Relaxed surfaces of SrTa4O11 (P6322)

Miller indices refer to the conventional cell with roughly a = 6.3 Å, c = 12.3 Å. A slab's termination, or an adsorbate's site, needn't be the most stable one. Unless it was free, the lattice is the bulk crystal's, which may come from another functional.

A (10-10) slab (44 O, 4 Sr and 16 Ta atoms), relaxed in r2SCAN:
64
Lattice="6.2635 0 0 0 12.3557 0 0 0 25.537" pbc="T T F"
O 1.909 7.727 7.504
O 4.355 10.807 7.504
O 5.045 1.9 7.648
O 1.218 4.277 7.648
Sr 0 9.267 8.132
Ta 4.495 0.041 8.315
Ta 1.769 6.137 8.315
O 6.019 6.533 8.279
O 0.245 12.001 8.279
Ta 0 3.089 8.482
O 2.671 0.19 8.914
O 3.593 5.988 8.914
O 0.853 2.02 9.702
O 5.411 4.158 9.702
Ta 5.184 6.246 9.97
Ta 1.079 12.287 9.97
O 4.914 0.011 10.169
O 1.349 6.167 10.169
O 5.483 8.133 10.344
O 0.781 10.4 10.344
O 3.758 6.253 11.563
O 2.506 12.281 11.563
O 0.199 0.497 11.787
O 6.065 5.681 11.787
Ta 0 9.267 11.809
Sr 0 3.089 11.983
O 1.524 8.087 12.017
O 4.739 10.447 12.017
Ta 4.465 0.031 12.148
Ta 1.799 6.147 12.148
O 4.12 1.932 12.437
O 2.143 4.246 12.437
O 5.275 8.11 13.1
O 0.989 10.424 13.1
Ta 4.931 6.209 13.389
Ta 1.333 12.324 13.389
O 1.608 1.909 13.52
O 4.656 4.269 13.52
Sr 3.132 9.267 13.554
Ta 3.132 3.089 13.728
O 2.933 6.674 13.75
O 3.331 11.859 13.75
O 5.637 0.075 13.974
O 0.626 6.103 13.974
O 3.912 1.955 15.193
O 2.351 4.222 15.193
O 4.481 6.189 15.368
O 1.782 12.344 15.368
Ta 4.211 0.069 15.567
Ta 2.052 6.109 15.567
O 2.279 8.198 15.835
O 3.985 10.336 15.835
O 0.461 6.367 16.623
O 5.803 12.166 16.623
Ta 3.132 9.267 17.055
Ta 4.901 6.219 17.222
Ta 1.363 12.315 17.222
O 3.376 0.355 17.258
O 2.887 5.823 17.258
Sr 3.132 3.089 17.405
O 4.35 8.078 17.889
O 1.914 10.455 17.889
O 1.223 1.549 18.033
O 5.04 4.629 18.033

A (11-20) slab (88 O, 8 Sr and 32 Ta atoms), relaxed in r2SCAN with the first 58 atoms held:
128
Lattice="10.8488 0 0 0 12.3557 0 0 0 29.5258" pbc="T T F"
Ta 1.935 6.178 12.08
Ta 8.914 6.178 12.08
O 8.492 4.273 12.227
O 2.356 8.083 12.227
Ta 5.424 6.178 12.299
O 1.328 0 12.43
O 9.521 0 12.43
O 5.763 4.273 12.591
O 5.086 8.083 12.591
O 3.616 0.423 13.197
Sr 3.616 3.089 13.197
Ta 7.233 3.089 13.197
O 3.616 5.755 13.197
O 7.233 6.601 13.197
Ta 3.616 9.267 13.197
Sr 7.233 9.267 13.197
O 7.233 11.933 13.197
O 5.763 1.905 13.803
O 5.086 10.45 13.803
O 1.328 6.178 13.964
O 9.521 6.178 13.964
Ta 5.424 0 14.095
O 8.492 1.905 14.167
O 2.356 10.45 14.167
Ta 1.935 0 14.314
Ta 8.914 0 14.314
O 0 0 14.73
O 2.018 1.905 14.753
O 7.442 4.273 14.773
O 5.424 6.178 14.796
O 3.406 8.083 14.773
O 8.831 10.45 14.753
Ta 3.49 6.178 15.212
Ta 7.359 6.178 15.212
O 3.068 4.273 15.359
Ta 0 6.178 15.431
O 7.781 8.083 15.359
O 4.097 0 15.562
O 6.752 0 15.562
O 0.338 4.273 15.722
O 10.51 8.083 15.722
O 9.041 0.423 16.329
Ta 1.808 3.089 16.329
Sr 9.041 3.089 16.329
O 9.041 5.755 16.329
O 1.808 6.601 16.329
Sr 1.808 9.267 16.329
Ta 9.041 9.267 16.329
O 1.808 11.933 16.329
O 0.338 1.905 16.935
O 10.51 10.45 16.935
O 4.097 6.178 17.095
O 6.752 6.178 17.095
Ta 0 0 17.227
O 3.068 1.905 17.298
O 7.781 10.45 17.298
Ta 3.49 0 17.446
Ta 7.359 0 17.446
O 9.265 6.15 7.793
O 1.584 6.206 7.793
O 5.424 6.178 8.495
O 7.401 4.287 8.721
O 3.448 8.069 8.721
Ta 0 6.178 8.786
O 3.014 4.132 9.043
Ta 7.359 6.046 8.953
Ta 3.49 6.309 8.953
O 7.835 8.224 9.043
O 0.284 4.257 9.367
O 10.565 8.098 9.367
Sr 8.992 3.097 10.002
Sr 1.857 9.258 10.002
O 8.912 0.455 10.065
Ta 1.805 3.291 10.096
Ta 9.044 9.065 10.096
O 1.937 11.901 10.065
O 0.409 1.744 10.237
O 9.101 5.848 10.166
O 1.748 6.508 10.166
O 10.44 10.611 10.237
Ta 0 0 10.899
O 3.077 1.872 10.866
O 4.075 6.122 10.859
O 6.774 6.234 10.859
O 7.772 10.484 10.866
O 5.424 0 11.025
Ta 3.385 0.006 11.228
Ta 7.464 12.35 11.228
O 7.395 1.916 11.64
O 3.454 10.44 11.64
O 1.934 4.175 11.733
O 8.915 8.181 11.733
O 0 6.178 11.886
O 5.424 0 17.64
O 7.358 2.003 17.793
O 3.49 10.352 17.793
O 1.971 4.262 17.886
O 8.878 8.093 17.886
Ta 2.039 6.183 18.298
Ta 8.81 6.172 18.298
O 0 6.178 18.501
Ta 5.424 6.178 18.627
O 9.499 0.056 18.667
O 8.501 4.306 18.66
O 2.348 8.05 18.66
O 1.35 12.3 18.667
O 5.833 4.433 19.289
O 5.015 7.922 19.289
O 3.676 0.33 19.36
Ta 7.229 2.887 19.429
Ta 3.62 9.468 19.429
O 7.172 12.025 19.36
Sr 3.568 3.081 19.524
O 3.488 5.723 19.461
O 7.361 6.633 19.461
Sr 7.281 9.275 19.524
O 5.708 1.921 20.159
O 5.141 10.435 20.159
O 8.438 2.046 20.483
O 2.411 10.31 20.483
Ta 1.935 0.131 20.573
Ta 8.914 12.224 20.573
Ta 5.424 0 20.74
O 1.976 1.891 20.804
O 8.872 10.465 20.804
O 0 0 21.031
O 3.841 0.028 21.733
O 7.008 12.327 21.733

A (21-30) slab (110 O, 10 Sr and 40 Ta atoms), relaxed in r2SCAN with the first 68 atoms held:
160
Lattice="12.3557 0 0 0 16.5718 0 0 0 27.4191" pbc="T T F"
Ta 0 6.68 11.516
O 1.905 10.149 11.518
O 8.083 8.79 11.8
Ta 6.178 12.259 11.803
O 8.083 12.647 12.025
O 6.178 2.632 12.161
O 1.905 3.681 12.166
O 6.178 6.812 12.204
Ta 6.178 8.791 12.247
O 4.273 11.982 12.153
O 4.273 9.233 12.312
O 0.423 14.204 12.343
Sr 3.089 14.204 12.343
O 5.755 14.204 12.343
Ta 9.267 14.204 12.343
Ta 0 3.295 12.391
O 4.273 4.827 12.563
O 6.178 0.025 12.663
O 0 8.261 12.706
O 10.45 3.459 12.806
Ta 6.178 4.991 12.978
Ta 3.089 10.653 13.026
O 6.601 10.653 13.026
Sr 9.267 10.653 13.026
O 11.933 10.653 13.026
O 10.45 15.625 13.057
Ta 0 16.067 13.122
O 0 1.473 13.165
O 8.083 4.605 13.203
O 0 5.654 13.208
O 10.45 12.876 13.216
O 1.905 12.211 13.344
Ta 0 12.598 13.566
O 1.905 16.068 13.568
Ta 6.178 1.606 13.853
O 8.083 14.708 13.851
O 8.083 1.993 14.075
O 4.273 1.329 14.203
O 6.178 8.551 14.211
O 1.905 9.599 14.216
O 6.178 12.731 14.254
Ta 6.178 14.709 14.297
O 0.423 3.551 14.393
Sr 3.089 3.551 14.393
O 5.755 3.551 14.393
Ta 9.267 3.551 14.393
Ta 0 9.213 14.441
O 4.273 15.151 14.362
O 4.273 10.745 14.613
O 6.178 5.943 14.713
O 0 14.18 14.756
O 10.45 9.378 14.856
Ta 6.178 10.91 15.029
Ta 3.089 0 15.076
O 6.601 0 15.076
Sr 9.267 0 15.076
O 11.933 0 15.076
O 10.45 4.972 15.107
Ta 0 5.413 15.172
O 0 7.392 15.215
O 10.45 2.222 15.266
O 8.083 10.524 15.253
O 0 11.572 15.258
O 1.905 1.558 15.394
Ta 0 1.945 15.616
O 1.905 5.415 15.619
O 8.083 4.055 15.901
Ta 6.178 7.524 15.903
O 7.802 13.611 7.506
O 4.281 14.155 7.921
O 6.139 7.586 8.1
O 6.165 11.42 8.051
Ta 6.193 13.322 8.229
O 4.264 9.582 8.6
O 11.947 14.228 8.631
O 11.098 0.488 8.691
O 6.163 4.526 8.71
O 1.939 16.564 8.739
Sr 9.349 15.135 8.755
Ta 6.017 9.594 8.902
O 8.222 9.237 8.984
O 6.534 15.265 8.986
Ta 3.118 15.09 9.064
Ta 6.16 6.284 9.434
Ta 0.254 0.696 9.593
O 8.075 2.866 9.871
O 8.08 6.654 9.896
O 4.254 6.055 10.026
O 2 13.958 10.006
O 6.114 1.024 10.139
O 6.17 13.07 10.1
Ta 6.329 3.036 10.156
O 4.056 3.334 10.165
O 0.44 8.349 10.227
Sr 3.094 8.292 10.236
Ta 9.066 8.294 10.295
Ta 12.276 13.705 10.291
O 5.76 8.215 10.373
O 12.322 11.808 10.496
O 4.204 15.548 10.466
O 0.137 2.222 10.626
O 6.207 10.552 10.675
O 10.566 7.007 10.794
O 10.43 14.008 10.76
Ta 6.283 15.853 10.76
Sr 9.354 4.685 10.892
O 10.449 9.682 10.855
Ta 3.23 4.712 11.022
O 11.901 4.762 11.022
O 1.799 6.189 10.983
O 0.073 16.091 11.021
O 6.585 4.784 11.057
O 8.156 15.348 11.13
Ta 12.349 9.909 11.172
Ta 6.171 4.296 16.247
O 1.978 15.428 16.289
O 7.977 8.016 16.436
O 0.407 9.42 16.363
O 5.723 9.443 16.398
Ta 9.407 9.492 16.397
O 6.251 14.685 16.399
Sr 3.176 9.519 16.527
O 4.271 4.522 16.564
O 4.388 7.197 16.625
O 4.253 0.197 16.659
O 0.029 3.653 16.745
Ta 0.105 14.924 16.659
O 6.315 11.982 16.793
O 6.144 2.396 16.924
O 11.938 5.99 17.046
O 10.381 15.228 16.953
Ta 6.098 0.5 17.128
Ta 2.888 5.91 17.124
O 6.618 5.856 17.192
Sr 9.272 5.912 17.183
O 12.347 1.134 17.319
O 10.234 10.87 17.255
Ta 0.151 11.168 17.263
O 12.292 13.181 17.28
O 8.178 0.246 17.413
O 10.431 8.15 17.393
O 1.902 7.551 17.523
O 1.897 11.338 17.548
Ta 6.432 13.509 17.826
Ta 12.338 7.92 17.985
O 2.044 4.968 18.435
O 0.356 15.511 18.433
Ta 9.296 15.687 18.356
Ta 12.195 4.61 18.517
O 12.341 9.679 18.709
O 4.92 13.717 18.728
O 8.117 14.212 18.68
Sr 3.171 15.641 18.664
O 10.442 4.622 18.819
O 5.769 16.548 18.788
Ta 0.016 0.882 19.19
O 12.316 6.619 19.319
O 12.342 2.785 19.368
O 10.459 0.049 19.499
O 1.624 0.593 19.914

A (11-22) slab (88 O, 8 Sr and 32 Ta atoms), relaxed in r2SCAN:
128
Lattice="10.8488 0 0 0 13.8526 0 0 0 27.2148" pbc="T T F"
O 5.323 9.105 7.747
O 2.137 8.863 7.976
O 7.496 10.681 7.968
O 3.618 11.355 8.212
O 6.371 4.155 8.449
O 9.084 8.461 8.448
O 0.1 10.761 8.523
Ta 5.445 10.496 8.749
O 1.927 1.34 8.81
O 3.551 3.642 8.774
O 8.553 1.593 8.894
Ta 2.086 10.381 8.913
Ta 9.054 10.625 8.926
O 6 12.646 8.974
O 5.839 1.425 9.188
O 0.099 3.359 9.315
Sr 2.023 6.914 9.348
Ta 7.268 0.104 9.435
Sr 3.69 13.681 9.379
O 8.919 5.152 9.537
O 8.701 12.479 9.512
Ta 5.321 3.331 9.569
Ta 9.041 7.077 9.644
Ta 2.016 2.848 9.746
Ta 9.135 3.145 9.787
O 3.95 9.838 10.127
O 6.532 10.021 10.329
O 1.929 12.033 10.289
O 10.591 7.443 10.589
O 1.626 9.282 10.561
O 3.704 2.156 10.709
O 2.232 4.846 10.792
O 7.685 7.463 10.819
O 9.1 9.96 10.755
O 7.25 3.144 10.883
O 4.978 4.708 11.007
O 7.331 0.27 11.274
O 3.318 7.21 11.349
O 9.612 2.45 11.451
O 1.43 2.269 11.606
Ta 0.023 9.195 11.813
Ta 3.38 9.095 11.853
Ta 7.248 9.231 11.852
O 3.115 13.777 11.96
Ta 3.494 5.343 12.08
Ta 1.8 12.385 12.109
Sr 7.073 5.411 12.185
Sr 9.019 12.435 12.153
O 0.335 13.674 12.23
O 5.323 8.889 12.326
O 0.239 10.996 12.286
O 5.423 1.952 12.491
Ta 7.286 1.954 12.523
Ta 3.418 1.801 12.59
O 3.001 10.848 12.577
Ta 10.838 1.684 12.907
O 1.415 8.559 12.905
O 9.421 8.583 12.872
O 7.426 10.68 12.988
O 3.372 3.676 13.137
O 8.963 0.95 13.295
O 5.023 6.21 13.261
O 7.198 7.817 13.352
O 7.678 3.44 13.603
O 2.254 6.011 13.611
O 1.773 1.634 13.863
O 3.539 8.5 13.92
O 10.447 3.24 13.953
O 8.796 5.774 14.078
O 2.002 12.623 14.227
O 3.997 0.868 14.343
O 6.839 0.892 14.31
Ta 5.414 7.767 14.308
Ta 8.842 7.649 14.625
O 8.425 12.455 14.637
Ta 1.861 7.497 14.692
O 10.847 7.498 14.723
O 10.748 0.562 14.889
O 5.663 12.307 14.928
Sr 1.649 4.039 15.03
O 5.76 9.629 14.985
Ta 8.919 4.107 15.134
Sr 3.594 10.868 15.062
Ta 7.225 10.918 15.106
O 8.539 9.526 15.255
Ta 1.824 0.22 15.363
Ta 5.447 0.256 15.401
Ta 8.804 0.355 15.362
O 6.855 7.181 15.609
O 4.188 7.001 15.764
O 8.742 2.241 15.866
O 1.906 9.181 15.941
O 10.402 4.743 16.207
O 1.825 6.306 16.332
O 2.261 1.988 16.396
O 7.657 4.604 16.422
O 9.128 7.294 16.506
O 3.675 13.343 16.46
O 5.167 2.007 16.626
O 7.05 0.169 16.654
O 7.354 11.27 16.926
O 1.107 13.282 16.885
O 9.374 13.465 17.088
Ta 3.711 6.305 17.428
Ta 7.441 6.603 17.469
Ta 3.616 2.374 17.57
Ta 10.745 6.119 17.646
O 3.494 4.299 17.678
O 3.276 10.824 17.703
Ta 1.843 9.346 17.78
Sr 9.115 9.622 17.835
Sr 7.447 2.536 17.867
O 5.523 6.091 17.9
O 0.414 8.025 18.027
O 0.576 10.658 18.241
O 3.128 7.858 18.321
Ta 3.63 12.678 18.289
Ta 7.51 12.922 18.302
O 8.976 5.809 18.441
O 7.352 8.111 18.405
Ta 0.021 12.807 18.466
O 5.525 12.542 18.692
O 3.66 0.99 18.767
O 0.946 5.295 18.765
O 9.042 11.948 19.003
O 7.561 0.587 19.239
O 2.072 12.622 19.247
O 10.748 0.346 19.468
